Relaxed surfaces of CuAl2 (I4/mcm)

Miller indices refer to the conventional cell with roughly a = 6.1 Å, c = 4.9 Å. A slab's termination, or an adsorbate's site, needn't be the most stable one. Unless it was free, the lattice is the bulk crystal's, which may come from another functional.

A (001) slab (20 Al and 10 Cu atoms), relaxed in r2SCAN:
30
Lattice="5.997 0 0 0 5.997 0 0 0 26.1516" pbc="T T F"
Al 3.903 0.905 7.34
Al 2.094 5.092 7.34
Cu 0 0 8.266
Cu 2.999 2.999 8.266
Al 2.005 0.993 9.467
Al 5.064 2.065 9.496
Al 0.933 3.932 9.496
Al 3.992 5.004 9.467
Cu 0 0 10.686
Cu 2.999 2.999 10.686
Al 3.957 0.958 11.884
Al 0.948 2.05 11.869
Al 5.049 3.947 11.869
Al 2.04 5.039 11.884
Cu 0 0 13.076
Cu 2.999 2.999 13.076
Al 2.04 0.958 14.267
Al 5.049 2.05 14.283
Al 0.948 3.947 14.283
Al 3.957 5.039 14.267
Cu 0 0 15.465
Cu 2.999 2.999 15.465
Al 3.992 0.993 16.685
Al 0.933 2.065 16.656
Al 5.064 3.932 16.656
Al 2.005 5.004 16.685
Cu 0 0 17.886
Cu 2.999 2.999 17.886
Al 2.094 0.905 18.812
Al 3.903 5.092 18.812

A (112) slab (20 Al and 10 Cu atoms), relaxed in r2SCAN:
30
Lattice="4.8737 0 0 0 8.4811 0 0 0 23.8332" pbc="T T F"
Al 1.841 2.12 7.343
Al 3 4.927 7.735
Al 3 7.795 7.735
Cu 0.619 0.023 7.756
Cu 0.619 4.217 7.756
Al 4.213 2.12 8.36
Al 0.665 6.361 9.041
Cu 4.277 4.259 9.837
Cu 4.277 8.463 9.837
Al 1.825 0.757 9.881
Al 1.825 3.483 9.881
Al 2.993 6.361 10.492
Al 4.353 2.12 11.237
Cu 3.098 4.252 11.917
Al 0.661 5.02 11.917
Al 0.661 7.701 11.917
Cu 3.098 8.47 11.917
Al 1.842 2.12 12.596
Al 3.202 6.361 13.341
Al 4.37 0.757 13.953
Al 4.37 3.483 13.953
Cu 1.918 4.259 13.996
Cu 1.918 8.463 13.996
Al 0.656 6.361 14.792
Al 1.982 2.12 15.474
Cu 0.702 0.023 16.077
Cu 0.702 4.217 16.077
Al 3.195 4.927 16.098
Al 3.195 7.795 16.098
Al 4.354 2.12 16.49

A (312) slab (28 Al and 14 Cu atoms), relaxed in r2SCAN:
42
Lattice="4.8737 0 0 0.1372 11.9094 0 0 0 24.1506" pbc="T T F"
Al 3.156 2.309 7.335
Al 1.169 4.698 7.547
Cu 0.744 2.217 7.67
Cu 3.305 8.231 7.728
Al 3.513 5.861 8.011
Al 0.825 7.649 8.157
Al 1.911 0.27 8.69
Al 4.373 10.228 8.671
Cu 1.955 9.723 9.023
Cu 4.348 3.717 9.119
Al 4.286 1.221 9.609
Al 1.906 3.139 9.78
Al 0.664 5.758 10.12
Al 3.183 7.742 10.154
Cu 3.11 5.235 10.526
Cu 0.763 11.145 10.61
Al 0.687 8.675 11.037
Al 3.183 10.622 11.154
Al 1.858 1.222 11.596
Al 4.339 3.236 11.634
Cu 4.285 0.736 12.082
Cu 1.91 6.686 12.069
Al 1.856 4.186 12.517
Al 4.337 6.2 12.554
Al 3.149 8.709 12.996
Al 0.772 10.657 13.113
Cu 0.696 8.186 13.541
Cu 3.085 2.187 13.625
Al 0.658 1.664 14.031
Al 3.15 11.59 13.997
Al 4.29 4.283 14.37
Al 1.91 6.202 14.541
Cu 1.847 3.705 15.031
Cu 4.377 9.609 15.128
Al 4.284 7.152 15.46
Al 1.959 9.104 15.48
Al 0.634 11.683 15.994
Al 2.682 1.561 16.139
Cu 3.027 11.101 16.423
Cu 0.578 5.205 16.48
Al 0.152 2.724 16.604
Al 3.039 5.113 16.816

A (431) slab (36 Al and 18 Cu atoms), relaxed in r2SCAN:
54
Lattice="4.8737 0 0 1.4586 15.2336 0 0 0 24.3446" pbc="T T F"
Al 3.142 0.229 7.426
Cu 3.44 13.337 7.411
Al 3.328 6.373 7.581
Al 0.836 7.574 7.689
Cu 0.693 0.124 7.841
Al 5.862 13.046 7.986
Cu 4.316 2.189 8.373
Al 0.608 4.444 8.384
Al 5.736 10.181 8.509
Cu 3.081 4.24 8.9
Al 3.254 11.429 8.864
Al 1.851 2.056 8.995
Al 3.159 8.525 9.359
Cu 1.89 6.222 9.625
Al 3.364 14.169 9.75
Al 4.307 0.236 10.027
Cu 5.611 8.221 10.185
Al 4.312 6.041 10.349
Al 5.701 12.432 10.63
Cu 4.453 10.226 10.737
Al 4.312 2.973 10.786
Al 1.811 4.231 11.179
Cu 3.266 12.221 11.33
Al 2.008 10.027 11.451
Al 1.83 1.234 11.668
Cu 2.074 14.232 11.928
Al 1.998 6.972 12.015
Al 4.335 8.262 12.33
Cu 4.258 1.002 12.417
Al 4.502 14 12.677
Al 4.325 5.207 12.893
Cu 3.066 3.013 13.015
Al 4.521 11.003 13.166
Cu 1.879 5.007 13.608
Al 2.021 12.261 13.558
Al 0.631 2.802 13.715
Al 2.02 9.193 13.995
Cu 0.721 7.013 14.16
Al 2.026 14.998 14.318
Al 2.969 1.065 14.594
Cu 4.443 9.012 14.72
Al 3.173 6.709 14.986
Al 4.482 13.178 15.35
Cu 3.251 10.993 15.444
Al 3.078 3.804 15.48
Al 0.596 5.053 15.836
Al 5.724 10.79 15.961
Cu 2.017 13.044 15.972
Al 0.47 2.187 16.359
Cu 5.639 15.109 16.503
Al 5.496 7.659 16.656
Al 3.004 8.86 16.764
Cu 2.893 1.897 16.934
Al 3.19 15.004 16.918

A (210) slab (32 Al and 16 Cu atoms), relaxed in r2SCAN:
48
Lattice="4.8046 0 0 0 13.4098 0 0 0 24.3816" pbc="T T F"
Cu 1.193 2.7 7.585
Cu 3.612 2.7 7.585
Al 0 4.897 7.631
Al 0 10.224 7.591
Al 0 0.541 7.722
Al 0 7.619 7.84
Al 2.402 6.555 8.43
Al 2.402 0.873 8.819
Cu 1.198 12.035 8.793
Cu 3.607 12.035 8.793
Al 2.402 9.846 8.873
Al 2.402 4.053 9.292
Al 0 2.647 9.82
Cu 1.193 8.065 10.142
Cu 3.611 8.065 10.142
Al 0 5.799 10.187
Al 0 10.348 10.398
Al 0 0.01 10.583
Al 2.402 12.003 11.058
Al 2.402 1.771 11.41
Al 2.402 6.266 11.493
Cu 1.203 4.022 11.571
Cu 3.602 4.022 11.571
Al 2.402 9.429 11.957
Al 0 8.004 12.425
Cu 1.199 0.001 12.81
Cu 3.605 0.001 12.81
Al 0 11.167 12.888
Al 0 2.252 12.972
Al 0 5.43 13.324
Al 2.402 4.013 13.798
Al 2.402 7.084 13.983
Cu 1.209 9.368 14.24
Cu 3.596 9.368 14.24
Al 2.402 11.634 14.194
Al 2.402 1.375 14.561
Al 0 13.379 15.09
Al 0 7.587 15.509
Al 0 3.15 15.562
Cu 1.205 5.397 15.589
Cu 3.6 5.397 15.589
Al 0 10.878 15.952
Al 2.402 9.814 16.542
Al 2.402 3.482 16.66
Cu 1.21 1.323 16.796
Cu 3.595 1.323 16.796
Al 2.402 7.209 16.791
Al 2.402 12.536 16.751
